Relaxed structures from a DFT study of these cases:
- (tert-butylimido)tris(dimethylamido)tantalum adsorbed on bare Mo(110)
- the reaction Ta(NtBu)(NMe2)3 → Ta(NtBu)(NMe2)2* + NMe2* (Ta(NtBu)(NMe2)3 = (tert-butylimido)tris(dimethylamido)tantalum) on bare Mo(110)
- the reaction Ta(NtBu)(NMe2)3 → C10H26N4Ta* + H* (by C-H scission; Ta(NtBu)(NMe2)3 = (tert-butylimido)tris(dimethylamido)tantalum) on bare Mo(110)
- the reaction Ta(NtBu)(NMe2)3 → Ta(NMe2)3* + NtBu* (Ta(NtBu)(NMe2)3 = (tert-butylimido)tris(dimethylamido)tantalum) on bare Mo(110)

They can include metastable forms and reference structures, such as a clean host or a free molecule. Learned potentials proposed many of the starting structures, and made any amorphous part.

A slab (C10H27Mo64N4Ta), relaxed in r2SCAN+rVV10 with the first 32 atoms held:
106
Lattice="10.8912 0 0 -3.6304 10.2683 0 0 0 30" pbc="T T F"
Mo 0.908 1.284 6
Mo 3.63 1.284 6
Mo 6.353 1.284 6
Mo 9.076 1.284 6
Mo 0 3.851 6
Mo 2.723 3.851 6
Mo 5.446 3.851 6
Mo 8.168 3.851 6
Mo -0.908 6.418 6
Mo 1.815 6.418 6
Mo 4.538 6.418 6
Mo 7.261 6.418 6
Mo -1.815 8.985 6
Mo 0.908 8.985 6
Mo 3.63 8.985 6
Mo 6.353 8.985 6
Mo 0 0 8.223
Mo 2.723 0 8.223
Mo 5.446 0 8.223
Mo 8.168 0 8.223
Mo -0.908 2.567 8.223
Mo 1.815 2.567 8.223
Mo 4.538 2.567 8.223
Mo 7.261 2.567 8.223
Mo -1.815 5.134 8.223
Mo 0.908 5.134 8.223
Mo 3.63 5.134 8.223
Mo 6.353 5.134 8.223
Mo -2.723 7.701 8.223
Mo 0 7.701 8.223
Mo 2.723 7.701 8.223
Mo 5.446 7.701 8.223
Mo 2.702 3.82 10.413
Mo 5.437 3.85 10.447
Mo -0.916 6.415 10.448
Mo 1.819 6.41 10.448
Mo -1.804 8.984 10.448
Mo 6.356 8.992 10.444
Mo 0.904 1.28 10.453
Mo 3.637 1.276 10.454
Mo 6.355 1.276 10.451
Mo 9.073 1.293 10.456
Mo -0.009 3.853 10.454
Mo 8.144 3.867 10.471
Mo 4.542 6.426 10.45
Mo 7.233 6.443 10.469
Mo 0.933 8.967 10.465
Mo 3.661 8.968 10.465
Mo 0.022 0.034 12.555
Mo 8.152 0.025 12.576
Mo 1.83 2.589 12.567
Mo 4.532 2.561 12.568
Mo 7.271 2.555 12.584
Mo 9.976 2.577 12.585
Mo 0.899 5.123 12.567
Mo 3.628 5.122 12.581
Mo 9.072 5.124 12.583
Mo -2.69 7.701 12.562
Mo -0.019 7.706 12.572
Mo -0.881 10.266 12.568
Mo 1.812 10.256 12.578
Mo 6.293 5.125 12.737
Mo 2.707 7.619 12.75
Mo 5.48 7.776 12.785
N 5.491 7.858 14.818
H -3.21 9.884 14.783
Ta 4.377 6.186 14.922
N 2.51 7.454 14.947
H 8.904 0.298 14.991
H 6.924 2.884 15.007
H 5.141 3.136 15.027
N 6.292 4.923 14.95
H 1.262 5.732 15.015
H -2.752 8.185 15.068
H 8.391 4.738 15.225
H 0.403 7.289 15.178
H 3.249 9.403 15.204
H 2.178 3.809 15.336
H 7.75 6.391 15.349
C 6.099 3.536 15.374
C 1.33 6.74 15.436
C 7.594 9.037 15.488
H 1.509 9.24 15.477
C 7.542 5.353 15.579
C 2.487 8.755 15.622
C 6.13 8.732 15.831
C 5.456 10.108 15.975
C 2.62 3.911 16.328
N 3.629 4.949 16.347
H -2.747 9.369 16.375
H 9.761 0.518 16.504
H 6.118 3.448 16.471
H 1.359 6.635 16.531
H 4.524 10.061 16.532
H 3.06 2.936 16.595
H 7.498 5.228 16.673
H 2.651 8.647 16.706
H 1.813 4.113 17.051
H 6.641 7.143 17.241
C 6.064 8.067 17.211
H 5.024 7.85 17.468
C 4.221 5.026 17.669
H 5.116 5.651 17.672
H 4.517 4.029 18.027
H 6.459 8.738 17.978
H 3.522 5.441 18.411

A slab (C10H27Mo64N4Ta), relaxed in r2SCAN+rVV10 with the first 32 atoms held:
106
Lattice="10.8912 0 0 -3.6304 10.2683 0 0 0 30" pbc="T T F"
Mo 0.908 1.284 6
Mo 3.63 1.284 6
Mo 6.353 1.284 6
Mo 9.076 1.284 6
Mo 0 3.851 6
Mo 2.723 3.851 6
Mo 5.446 3.851 6
Mo 8.168 3.851 6
Mo -0.908 6.418 6
Mo 1.815 6.418 6
Mo 4.538 6.418 6
Mo 7.261 6.418 6
Mo -1.815 8.985 6
Mo 0.908 8.985 6
Mo 3.63 8.985 6
Mo 6.353 8.985 6
Mo 0 0 8.223
Mo 2.723 0 8.223
Mo 5.446 0 8.223
Mo 8.168 0 8.223
Mo -0.908 2.567 8.223
Mo 1.815 2.567 8.223
Mo 4.538 2.567 8.223
Mo 7.261 2.567 8.223
Mo -1.815 5.134 8.223
Mo 0.908 5.134 8.223
Mo 3.63 5.134 8.223
Mo 6.353 5.134 8.223
Mo -2.723 7.701 8.223
Mo 0 7.701 8.223
Mo 2.723 7.701 8.223
Mo 5.446 7.701 8.223
Mo 3.61 1.254 10.413
Mo 6.345 1.282 10.446
Mo -0.008 3.848 10.448
Mo 2.727 3.843 10.448
Mo -0.897 6.417 10.448
Mo 7.264 6.425 10.443
Mo 0.899 1.287 10.455
Mo 9.052 1.301 10.47
Mo 5.449 3.858 10.45
Mo 8.141 3.876 10.468
Mo 1.841 6.4 10.466
Mo 4.569 6.4 10.466
Mo -1.819 8.981 10.453
Mo 0.914 8.978 10.454
Mo 3.633 8.978 10.451
Mo 6.349 8.994 10.457
Mo 2.737 0.021 12.567
Mo 10.883 0.01 12.585
Mo 1.806 2.555 12.567
Mo 4.535 2.553 12.582
Mo 9.98 2.557 12.583
Mo -1.784 5.134 12.561
Mo 0.888 5.139 12.572
Mo -2.7 7.735 12.555
Mo 0.027 7.699 12.569
Mo 2.72 7.689 12.579
Mo 5.43 7.727 12.577
Mo 1.808 10.261 12.567
Mo 4.548 10.256 12.585
Mo 7.2 2.558 12.734
Mo 3.616 5.051 12.749
Mo 6.388 5.21 12.785
N 6.402 5.288 14.819
H -2.3 7.312 14.778
N 7.2 2.354 14.946
Ta 5.285 3.621 14.922
N 3.417 4.887 14.947
H 7.825 0.311 14.995
H 6.043 0.572 15.028
H 2.17 3.164 15.015
H 6.182 7.993 14.993
H -1.836 5.616 15.072
H 9.301 2.171 15.209
H 1.31 4.72 15.179
H 4.156 6.837 15.207
H 8.657 3.822 15.347
C 7.005 0.967 15.369
H 3.088 1.258 15.362
C 2.237 4.173 15.436
C 8.505 6.468 15.488
H 2.416 6.672 15.48
C 8.452 2.782 15.571
C 3.395 6.187 15.623
C 7.043 6.161 15.831
C 6.366 7.535 15.977
C 3.537 1.358 16.351
N 4.549 2.394 16.363
H -1.837 6.806 16.374
H 7.032 0.877 16.465
H 2.268 4.068 16.531
H 5.434 7.485 16.534
H 7.039 8.215 16.507
H 3.978 0.383 16.615
H 8.414 2.65 16.665
H 3.559 6.077 16.708
H 2.737 1.562 17.08
H 7.56 4.574 17.242
C 6.979 5.495 17.211
H 5.939 5.274 17.467
C 5.154 2.465 17.68
H 6.055 3.082 17.674
H 5.444 1.465 18.035
H 7.37 6.168 17.978
H 4.466 2.886 18.429

A slab (C10H27Mo64N4Ta), relaxed in r2SCAN+rVV10 with the first 32 atoms held:
106
Lattice="10.8912 0 0 -3.6304 10.2683 0 0 0 30" pbc="T T F"
Mo 0.908 1.284 6
Mo 3.63 1.284 6
Mo 6.353 1.284 6
Mo 9.076 1.284 6
Mo 0 3.851 6
Mo 2.723 3.851 6
Mo 5.446 3.851 6
Mo 8.168 3.851 6
Mo -0.908 6.418 6
Mo 1.815 6.418 6
Mo 4.538 6.418 6
Mo 7.261 6.418 6
Mo -1.815 8.985 6
Mo 0.908 8.985 6
Mo 3.63 8.985 6
Mo 6.353 8.985 6
Mo 0 0 8.223
Mo 2.723 0 8.223
Mo 5.446 0 8.223
Mo 8.168 0 8.223
Mo -0.908 2.567 8.223
Mo 1.815 2.567 8.223
Mo 4.538 2.567 8.223
Mo 7.261 2.567 8.223
Mo -1.815 5.134 8.223
Mo 0.908 5.134 8.223
Mo 3.63 5.134 8.223
Mo 6.353 5.134 8.223
Mo -2.723 7.701 8.223
Mo 0 7.701 8.223
Mo 2.723 7.701 8.223
Mo 5.446 7.701 8.223
Mo 0.916 1.274 10.439
Mo 3.641 1.282 10.439
Mo 6.354 1.295 10.442
Mo -0.013 3.844 10.443
Mo 2.693 3.865 10.448
Mo 4.525 6.435 10.448
Mo 7.269 6.415 10.444
Mo 3.63 9.002 10.447
Mo 9.083 1.278 10.452
Mo 5.418 3.873 10.457
Mo 8.149 3.851 10.451
Mo -0.892 6.402 10.463
Mo 1.826 6.422 10.475
Mo -1.79 8.965 10.471
Mo 0.921 8.964 10.487
Mo 6.359 8.979 10.457
Mo 9.957 2.515 12.524
Mo 4.536 2.581 12.543
Mo 5.458 0.055 12.591
Mo 1.835 2.495 12.552
Mo 7.277 2.58 12.561
Mo 6.368 5.149 12.57
Mo 9.019 5.184 12.596
Mo -2.674 7.723 12.575
Mo 5.433 7.731 12.562
Mo -3.618 10.247 12.594
Mo -0.944 10.265 12.568
Mo 4.545 10.26 12.57
Mo 0.849 5.021 12.683
Mo 3.6 5.174 12.744
Mo 2.74 7.683 12.713
Mo 0.104 7.721 12.774
H 4.354 0.223 14.551
H 6.214 0.221 14.604
H 8.993 4.711 14.644
N 1.578 7.832 14.62
H 6.095 5.302 14.784
N 0.227 4.757 14.906
H -0.532 2.775 15.012
H 4.962 3.186 15.028
N 3.981 5.057 14.957
Ta 1.977 5.923 15.007
H 1.23 2.894 15.132
H -1.186 6.34 15.084
H 5.159 6.823 15.056
C 5.265 0.015 15.155
C -1.104 5.264 15.228
H 3.205 3.111 15.292
C 5.213 5.759 15.302
C 0.297 3.386 15.417
C 4.098 3.698 15.499
C 1.635 8.87 15.702
H 3.793 8.85 15.812
H 5.258 0.76 15.954
H -0.502 8.848 16.01
H -1.409 5.013 16.253
H 5.477 5.658 16.365
H 0.212 3.364 16.511
C 2.942 8.735 16.491
H 4.275 3.706 16.582
C 0.409 8.709 16.601
H 3.004 7.77 16.988
N 1.99 5.606 17.071
H 0.387 7.719 17.053
H 3.007 9.513 17.256
H -0.102 5.502 17.391
H 4.065 5.806 17.44
H 0.419 9.453 17.403
C 0.833 5.438 17.934
C 3.138 5.601 17.961
H 0.862 4.474 18.466
H 3.239 4.638 18.485
H 0.81 6.219 18.71
H 3.03 6.37 18.742

A slab (C10H27Mo64N4Ta), relaxed in r2SCAN+rVV10 with the first 32 atoms held:
106
Lattice="10.8912 0 0 -3.6304 10.2683 0 0 0 30" pbc="T T F"
Mo 0.908 1.284 6
Mo 3.63 1.284 6
Mo 6.353 1.284 6
Mo 9.076 1.284 6
Mo 0 3.851 6
Mo 2.723 3.851 6
Mo 5.446 3.851 6
Mo 8.168 3.851 6
Mo -0.908 6.418 6
Mo 1.815 6.418 6
Mo 4.538 6.418 6
Mo 7.261 6.418 6
Mo -1.815 8.985 6
Mo 0.908 8.985 6
Mo 3.63 8.985 6
Mo 6.353 8.985 6
Mo 0 0 8.223
Mo 2.723 0 8.223
Mo 5.446 0 8.223
Mo 8.168 0 8.223
Mo -0.908 2.567 8.223
Mo 1.815 2.567 8.223
Mo 4.538 2.567 8.223
Mo 7.261 2.567 8.223
Mo -1.815 5.134 8.223
Mo 0.908 5.134 8.223
Mo 3.63 5.134 8.223
Mo 6.353 5.134 8.223
Mo -2.723 7.701 8.223
Mo 0 7.701 8.223
Mo 2.723 7.701 8.223
Mo 5.446 7.701 8.223
Mo 6.362 1.283 10.447
Mo 9.095 1.314 10.414
Mo 2.728 3.84 10.448
Mo 5.445 3.857 10.448
Mo 1.809 6.413 10.444
Mo 6.35 8.994 10.446
Mo 0.916 1.279 10.454
Mo 3.655 1.266 10.464
Mo 0.002 3.854 10.452
Mo 8.162 3.859 10.456
Mo -0.915 6.416 10.456
Mo 4.506 6.436 10.469
Mo 7.236 6.434 10.472
Mo -1.807 8.985 10.45
Mo 0.932 8.962 10.464
Mo 3.626 8.978 10.45
Mo 0.004 0.006 12.565
Mo 2.731 0.007 12.582
Mo 8.176 0.008 12.587
Mo 1.825 2.543 12.565
Mo 9.968 2.545 12.567
Mo 4.529 2.585 12.575
Mo 7.272 2.58 12.569
Mo 0.881 5.1 12.559
Mo 3.644 5.107 12.559
Mo 6.363 5.144 12.584
Mo 9.065 5.139 12.587
Mo -2.71 7.696 12.578
Mo -0.035 7.706 12.574
Mo 5.513 0.035 12.731
Mo 2.66 7.641 12.784
Mo 5.429 7.771 12.752
H 1.34 4.894 14.761
N 2.553 7.611 14.819
N 5.557 0.273 14.934
Ta 3.774 9.201 14.924
H 6.787 2.004 15.03
H 5.018 2.336 15.028
H 3.109 5.006 15.007
H -0.081 6.91 15.048
N 5.6 7.837 14.959
H 6.925 9.499 15.05
H 6.469 5.921 15.231
H 7.719 7.905 15.152
H 0.342 9.185 15.174
H 3.502 0.617 15.327
H 4.694 5.969 15.339
H 9.72 1.19 15.38
C 5.813 1.642 15.38
C 6.821 8.486 15.444
C 2.134 5.236 15.453
C 5.601 6.511 15.582
C 0.661 10.148 15.555
C 1.954 6.71 15.833
C 0.438 6.895 16.018
H 2.021 4.587 16.327
N 8.202 0.119 16.364
C 9.269 1.097 16.369
H 5.81 1.711 16.478
H 6.82 8.552 16.544
H 0.034 6.041 16.568
H 0.193 7.798 16.574
H 8.882 2.09 16.651
H 5.694 6.587 16.676
H 0.75 10.093 16.654
H 10.059 0.837 17.092
H 3.676 6.838 17.186
C 2.594 6.959 17.207
H 2.359 7.97 17.542
H 3.001 9.786 17.638
C 7.584 0.054 17.673
H 2.185 6.27 17.949
H 7.369 1.062 18.059
H 4.593 9.82 18.414

A slab (C10H27Mo64N4Ta), relaxed in r2SCAN+rVV10 with the first 32 atoms held:
106
Lattice="10.8912 0 0 -3.6304 10.2683 0 0 0 30" pbc="T T F"
Mo 0.908 1.284 6
Mo 3.63 1.284 6
Mo 6.353 1.284 6
Mo 9.076 1.284 6
Mo 0 3.851 6
Mo 2.723 3.851 6
Mo 5.446 3.851 6
Mo 8.168 3.851 6
Mo -0.908 6.418 6
Mo 1.815 6.418 6
Mo 4.538 6.418 6
Mo 7.261 6.418 6
Mo -1.815 8.985 6
Mo 0.908 8.985 6
Mo 3.63 8.985 6
Mo 6.353 8.985 6
Mo 0 0 8.223
Mo 2.723 0 8.223
Mo 5.446 0 8.223
Mo 8.168 0 8.223
Mo -0.908 2.567 8.223
Mo 1.815 2.567 8.223
Mo 4.538 2.567 8.223
Mo 7.261 2.567 8.223
Mo -1.815 5.134 8.223
Mo 0.908 5.134 8.223
Mo 3.63 5.134 8.223
Mo 6.353 5.134 8.223
Mo -2.723 7.701 8.223
Mo 0 7.701 8.223
Mo 2.723 7.701 8.223
Mo 5.446 7.701 8.223
Mo 6.356 1.282 10.444
Mo 9.073 1.288 10.447
Mo -0.903 6.411 10.441
Mo 1.814 6.422 10.447
Mo -1.815 8.986 10.448
Mo 6.351 8.986 10.442
Mo 0.893 1.294 10.464
Mo 3.636 1.285 10.454
Mo 5.446 3.846 10.461
Mo 8.185 3.84 10.48
Mo -0.017 3.861 10.472
Mo 2.724 3.851 10.456
Mo 4.533 6.418 10.451
Mo 7.277 6.404 10.46
Mo 0.912 8.981 10.451
Mo 3.63 8.986 10.45
Mo -2.723 7.73 12.533
Mo 5.432 0.004 12.588
Mo 7.289 2.537 12.614
Mo 1.85 2.561 12.583
Mo 4.56 2.556 12.582
Mo 6.318 5.138 12.575
Mo 0.885 5.17 12.582
Mo 3.605 5.151 12.577
Mo 0.006 7.697 12.576
Mo 2.732 7.686 12.595
Mo 5.412 7.714 12.567
Mo 7.265 10.234 12.56
Mo -0.873 10.251 12.569
Mo 4.526 10.267 12.563
Mo -0.915 2.587 12.752
Mo 9.077 5.117 12.783
H 1.805 1.645 14.688
H 6.435 4.671 14.746
H 6.478 6.492 14.821
H 0.142 0.007 14.879
N -0.264 2.104 14.868
H 1.42 3.403 14.884
N 8.378 5.542 14.899
H -2.445 7.652 15.122
H 9.317 0.474 15.181
C 1.13 2.389 15.19
H 5.391 2.47 15.245
C 6.942 5.556 15.185
H 6.877 0.385 15.401
C 10.351 0.753 15.361
H -0.892 6.833 15.355
Ta 9.24 3.638 15.48
C -1.961 6.747 15.537
H 0.769 5.347 15.665
N 7.888 2.744 16.23
H 1.342 2.294 16.264
C 5.448 2.552 16.338
H 6.735 5.484 16.261
H 10.562 0.672 16.438
C 6.899 0.527 16.487
H 5.308 3.599 16.613
H -2.152 6.739 16.62
C 0.623 5.16 16.736
H 4.628 1.967 16.763
C 6.796 2.016 16.831
H 7.825 0.101 16.876
H 2.427 10.244 16.916
N -0.556 4.346 16.984
H 1.533 4.675 17.117
H 0.534 6.138 17.228
C 6.873 2.187 18.355
C -0.768 4.173 18.408
H 6.819 3.244 18.623
H 9.235 3.572 18.587
H 7.809 1.776 18.736
H 6.045 1.663 18.838
H 0.094 3.678 18.876
H -0.892 5.145 18.906

A slab (C10H27Mo64N4Ta), relaxed in r2SCAN+rVV10 with the first 32 atoms held:
106
Lattice="10.8912 0 0 -3.6304 10.2683 0 0 0 30" pbc="T T F"
Mo 0.908 1.284 6
Mo 3.63 1.284 6
Mo 6.353 1.284 6
Mo 9.076 1.284 6
Mo 0 3.851 6
Mo 2.723 3.851 6
Mo 5.446 3.851 6
Mo 8.168 3.851 6
Mo -0.908 6.418 6
Mo 1.815 6.418 6
Mo 4.538 6.418 6
Mo 7.261 6.418 6
Mo -1.815 8.985 6
Mo 0.908 8.985 6
Mo 3.63 8.985 6
Mo 6.353 8.985 6
Mo 0 0 8.223
Mo 2.723 0 8.223
Mo 5.446 0 8.223
Mo 8.168 0 8.223
Mo -0.908 2.567 8.223
Mo 1.815 2.567 8.223
Mo 4.538 2.567 8.223
Mo 7.261 2.567 8.223
Mo -1.815 5.134 8.223
Mo 0.908 5.134 8.223
Mo 3.63 5.134 8.223
Mo 6.353 5.134 8.223
Mo -2.723 7.701 8.223
Mo 0 7.701 8.223
Mo 2.723 7.701 8.223
Mo 5.446 7.701 8.223
Mo 3.607 1.299 10.448
Mo 9.071 1.287 10.444
Mo 5.446 3.85 10.448
Mo 1.811 6.42 10.444
Mo -1.815 8.984 10.448
Mo 3.632 8.983 10.445
Mo 0.926 1.27 10.462
Mo 6.333 1.293 10.463
Mo 0.017 3.838 10.463
Mo 2.742 3.838 10.461
Mo 8.173 3.847 10.451
Mo -0.903 6.415 10.452
Mo 4.535 6.419 10.454
Mo 7.259 6.419 10.459
Mo 0.892 9 10.462
Mo 6.351 8.987 10.454
Mo 5.436 0.008 12.546
Mo 7.237 10.245 12.55
Mo 7.283 2.563 12.569
Mo 9.946 2.572 12.58
Mo 6.371 5.141 12.568
Mo 9.065 5.142 12.588
Mo 0.892 5.167 12.575
Mo 3.641 5.166 12.552
Mo 0.011 7.683 12.567
Mo 2.739 7.712 12.575
Mo 5.432 7.712 12.59
Mo 8.167 7.683 12.572
Mo 4.531 10.251 12.574
Mo 1.824 2.562 12.723
Mo 4.553 2.596 12.755
Mo -0.933 10.246 12.759
N 1.344 2.881 14.903
N 4.923 2.632 15.005
H -0.774 2.941 14.956
H 0.579 4.852 15.029
N -0.795 9.882 15.007
H -0.071 1.304 15.087
H 2.35 4.737 15.165
H 4.258 4.651 15.184
H 0.214 8.032 15.239
H 1.279 9.433 15.18
H 6.041 0.838 15.254
Ta 3.058 1.691 15.256
H 7.003 2.314 15.259
H 5.994 4.421 15.346
H -2.91 9.836 15.275
C 0.067 2.343 15.38
C 1.418 4.246 15.436
H -2.114 8.272 15.377
C 6.041 1.876 15.585
C 5.016 3.981 15.591
C 0.315 9.087 15.553
C -2.012 9.336 15.635
H -0.015 2.42 16.472
H 1.317 4.246 16.53
H 0.313 9.122 16.65
H 5.999 1.91 16.683
H 4.906 3.936 16.682
H -1.958 9.439 16.727
N 2.989 1.731 17.068
H 0.876 0.984 18.514
C 2.903 1.761 18.499
H 0.972 2.752 18.581
H 3.228 3.904 18.609
H 4.579 0.406 18.742
H 4.703 2.94 18.792
H -0.631 9.874 18.754
C 1.431 1.825 18.933
C 3.641 2.992 19.044
C 3.545 0.493 19.081
H 1.344 1.793 20.022
H 3.549 3.052 20.131
H 3.536 0.518 20.174

A slab (C10H27Mo64N4Ta), relaxed in r2SCAN+rVV10 with the first 32 atoms held:
106
Lattice="10.8912 0 0 -3.6304 10.2683 0 0 0 30" pbc="T T F"
Mo 0.908 1.284 6
Mo 3.63 1.284 6
Mo 6.353 1.284 6
Mo 9.076 1.284 6
Mo 0 3.851 6
Mo 2.723 3.851 6
Mo 5.446 3.851 6
Mo 8.168 3.851 6
Mo -0.908 6.418 6
Mo 1.815 6.418 6
Mo 4.538 6.418 6
Mo 7.261 6.418 6
Mo -1.815 8.985 6
Mo 0.908 8.985 6
Mo 3.63 8.985 6
Mo 6.353 8.985 6
Mo 0 0 8.223
Mo 2.723 0 8.223
Mo 5.446 0 8.223
Mo 8.168 0 8.223
Mo -0.908 2.567 8.223
Mo 1.815 2.567 8.223
Mo 4.538 2.567 8.223
Mo 7.261 2.567 8.223
Mo -1.815 5.134 8.223
Mo 0.908 5.134 8.223
Mo 3.63 5.134 8.223
Mo 6.353 5.134 8.223
Mo -2.723 7.701 8.223
Mo 0 7.701 8.223
Mo 2.723 7.701 8.223
Mo 5.446 7.701 8.223
Mo 0.908 1.289 10.45
Mo 6.363 1.285 10.444
Mo 9.093 1.296 10.407
Mo 8.17 3.847 10.441
Mo 1.82 6.409 10.449
Mo -1.802 8.993 10.437
Mo 3.645 1.277 10.454
Mo 2.721 3.847 10.45
Mo 0.003 3.858 10.45
Mo 5.435 3.862 10.45
Mo -0.913 6.43 10.454
Mo 4.504 6.439 10.479
Mo 7.246 6.431 10.466
Mo 0.931 8.96 10.456
Mo 3.619 8.972 10.465
Mo 6.356 8.973 10.483
Mo 6.357 5.113 12.533
Mo 0.009 0.032 12.568
Mo 8.173 0.02 12.614
Mo 1.81 2.563 12.577
Mo 4.507 2.575 12.563
Mo 7.287 2.56 12.558
Mo 9.969 2.559 12.577
Mo -1.8 5.114 12.573
Mo 0.883 5.115 12.564
Mo 3.616 5.124 12.625
Mo -0.017 7.69 12.554
Mo -0.927 10.257 12.556
Mo 5.421 0.041 12.675
Mo 8.145 7.639 12.655
Mo 2.734 7.673 12.786
Mo 5.491 7.773 12.753
N 6.951 7.592 14.465
H 2.821 4.871 14.651
H 6.788 5.458 14.721
N 5.258 0.283 14.913
N 3.017 7.689 14.882
Ta 3.501 9.571 14.94
H 7.164 9.674 14.878
H 4.422 2.234 15.011
H 6.215 2.172 15.105
H 4.487 5.493 15.059
H 0.821 6.172 15.249
H 0.382 8.87 15.208
H 3.18 0.173 15.292
C 7.014 6.382 15.285
H 9.669 1.289 15.449
C 5.295 1.665 15.403
C 3.471 5.333 15.431
C 7.178 8.704 15.393
C 0.476 9.898 15.55
H 8.019 6.232 15.704
C 2.841 6.64 15.905
H -2.736 8.602 15.886
H 6.296 6.431 16.116
H 3.51 4.582 16.225
C 1.355 6.392 16.181
H 6.394 8.752 16.163
N 8.097 0.283 16.403
C 9.219 1.199 16.438
H 5.219 1.699 16.501
H 0.891 7.266 16.641
H 0.569 9.911 16.648
H 8.896 2.202 16.754
H 1.233 5.54 16.855
H 4.555 7.349 17.047
H 9.987 0.859 17.15
C 3.515 7.061 17.216
C 7.471 0.2 17.713
H 2.99 7.905 17.662
H 2.888 9.93 17.668
H 3.495 6.242 17.939
H 7.253 1.206 18.099
H 4.478 9.957 18.449

A slab (C10H27Mo64N4Ta), relaxed in r2SCAN+rVV10 with the first 32 atoms held:
106
Lattice="10.8912 0 0 -3.6304 10.2683 0 0 0 30" pbc="T T F"
Mo 0.908 1.284 6
Mo 3.63 1.284 6
Mo 6.353 1.284 6
Mo 9.076 1.284 6
Mo 0 3.851 6
Mo 2.723 3.851 6
Mo 5.446 3.851 6
Mo 8.168 3.851 6
Mo -0.908 6.418 6
Mo 1.815 6.418 6
Mo 4.538 6.418 6
Mo 7.261 6.418 6
Mo -1.815 8.985 6
Mo 0.908 8.985 6
Mo 3.63 8.985 6
Mo 6.353 8.985 6
Mo 0 0 8.223
Mo 2.723 0 8.223
Mo 5.446 0 8.223
Mo 8.168 0 8.223
Mo -0.908 2.567 8.223
Mo 1.815 2.567 8.223
Mo 4.538 2.567 8.223
Mo 7.261 2.567 8.223
Mo -1.815 5.134 8.223
Mo 0.908 5.134 8.223
Mo 3.63 5.134 8.223
Mo 6.353 5.134 8.223
Mo -2.723 7.701 8.223
Mo 0 7.701 8.223
Mo 2.723 7.701 8.223
Mo 5.446 7.701 8.223
Mo 6.36 1.308 10.441
Mo 0.013 3.828 10.445
Mo 5.462 3.867 10.435
Mo -0.925 6.41 10.441
Mo 1.783 6.433 10.443
Mo 7.244 6.43 10.446
Mo 6.36 8.983 10.449
Mo 0.922 1.264 10.464
Mo 3.626 1.277 10.483
Mo 9.081 1.279 10.455
Mo 2.732 3.844 10.452
Mo 8.174 3.846 10.456
Mo 4.511 6.44 10.462
Mo -1.804 8.959 10.453
Mo 0.912 8.992 10.462
Mo 3.618 9 10.454
Mo 9.06 5.08 12.514
Mo 3.599 5.175 12.542
Mo 0.042 0.025 12.568
Mo 8.14 0.033 12.566
Mo -0.879 2.55 12.588
Mo 4.521 2.621 12.636
Mo 7.263 2.556 12.596
Mo 0.921 5.091 12.559
Mo 6.336 5.136 12.589
Mo 5.465 7.709 12.58
Mo 8.101 7.725 12.592
Mo 5.453 0.012 12.669
Mo 1.836 2.611 12.657
Mo -0.048 7.607 12.69
Mo 2.693 7.756 12.749
Mo -0.857 10.244 12.701
H 6.02 3.504 13.702
N 4.079 0.255 14.468
C 3.334 2.645 14.547
H 2.198 2.662 14.641
H 8.159 7.243 14.705
H 5.156 8.043 14.85
N -0.61 7.367 14.918
N 3.039 7.817 14.96
Ta 1.036 8.682 14.973
H 4.228 9.581 15.014
H 3.59 3.56 15.094
H -1.342 5.386 15.089
H 0.421 5.51 15.066
H -2.075 8.899 15.087
C -1.952 7.834 15.266
C 4.264 8.526 15.316
C 3.813 1.426 15.369
H 2.268 5.885 15.376
C -0.488 5.998 15.428
H 4.031 5.998 15.361
H 5.917 1.959 15.458
C 3.106 6.521 15.654
H 1.786 0.815 15.837
C 5.081 1.793 16.14
H -2.215 7.616 16.31
C 2.713 1.049 16.369
H 4.466 8.483 16.395
H -0.479 5.971 16.526
H 4.921 2.706 16.719
H 3.11 6.655 16.744
H 5.34 0.998 16.836
H 3.01 0.19 16.973
H 2.517 1.895 17.034
N 1.072 8.611 17.033
H 2.952 9.582 17.147
H -0.814 7.797 17.518
C 2.218 9.094 17.785
C 0.103 8.126 17.994
H 2.722 8.279 18.33
H 1.907 9.832 18.538
H 0.506 7.286 18.582
H -0.165 8.914 18.716
